Relaxed structures: Sr3Sn4Sb

One point defect at a time was put into Sr3Sn4Sb: Sr vacancy (11-fold site); Sb-on-Sn antisite. The perfect cell has 32 atoms. Its lattice was held, and the atoms relaxed.

Sr3Sn4Sb (I4/mcm), relaxed in PBEsol:
{"group": "I4/mcm", "cell": {"a": 8.834, "c": 12.534}, "sites": [["Sb", "4c", 0, 0, 0], ["Sn", "16l", 0.144, 0.356, 0.3104], ["Sr", "4a", 0, 0, 0.25], ["Sr", "8h", 0.1632, 0.3368, 0]]}

A neutral Sr vacancy (11-fold site) in Sr3Sn4Sb (I4/mcm), 32-atom cell, relaxed in PBEsol:
{"group": "Amm2", "cell": {"a": 12.534, "b": 12.493, "c": 12.493}, "sites": [["Sb", "4d", 0, 0.1369, 0.1961], ["Sb", "4e", 0.5, 0.2462, 0.7532], ["Sn", "4c", 0.1689, 0, 0.3414], ["Sn", "4c", 0.1848, 0, 0.6552], ["Sn", "4c", 0.3111, 0, 0.1418], ["Sn", "4c", 0.3127, 0, 0.8623], ["Sn", "8f", 0.1872, 0.1485, 0.0073], ["Sn", "8f", 0.3041, 0.1358, 0.5021], ["Sr", "2a", 0, 0, 0.8617], ["Sr", "2b", 0.5, 0, 0.3356], ["Sr", "2b", 0.5, 0, 0.6587], ["Sr", "4d", 0, 0.1589, 0.504], ["Sr", "4e", 0.5, 0.1669, 0.006], ["Sr", "8f", 0.242, 0.2497, 0.7558]]}

A neutral Sb-on-Sn antisite in Sr3Sn4Sb (I4/mcm), 32-atom cell, relaxed in PBEsol:
32
Lattice="0 8.8339 0 8.8339 0 0 0 0 -12.5344" pbc="T T T"
Sb 0.092 0.054 -12.472
Sb 4.47 4.509 -12.472
Sr 1.434 5.851 -12.533
Sn 5.662 1.245 -10.165
Sn 1.2 3.076 -10.232
Sn 7.493 5.616 -10.232
Sn 3.171 7.588 -10.196
Sr 4.353 4.383 -9.349
Sr 8.8 8.77 -9.349
Sb 1.25 5.667 -8.702
Sn 3.112 1.256 -8.626
Sn 7.532 3.115 -8.647
Sn 5.673 7.529 -8.626
Sr 5.849 1.432 -6.256
Sr 1.445 2.992 -6.265
Sr 7.409 5.862 -6.265
Sr 2.955 7.371 -6.285
Sb 0.002 0.021 -6.223
Sb 4.438 4.419 -6.223
Sn 3.145 1.275 -3.906
Sn 7.575 3.158 -3.91
Sn 1.285 5.702 -3.885
Sn 5.692 7.562 -3.906
Sr 0.007 0.002 -3.087
Sr 4.419 4.424 -3.087
Sn 5.697 1.28 -2.41
Sn 1.271 3.151 -2.384
Sn 7.568 5.688 -2.384
Sn 3.159 7.576 -2.366
Sr 3.044 1.512 -0.036
Sr 7.374 2.957 -0.036
Sr 5.929 7.461 -0.036
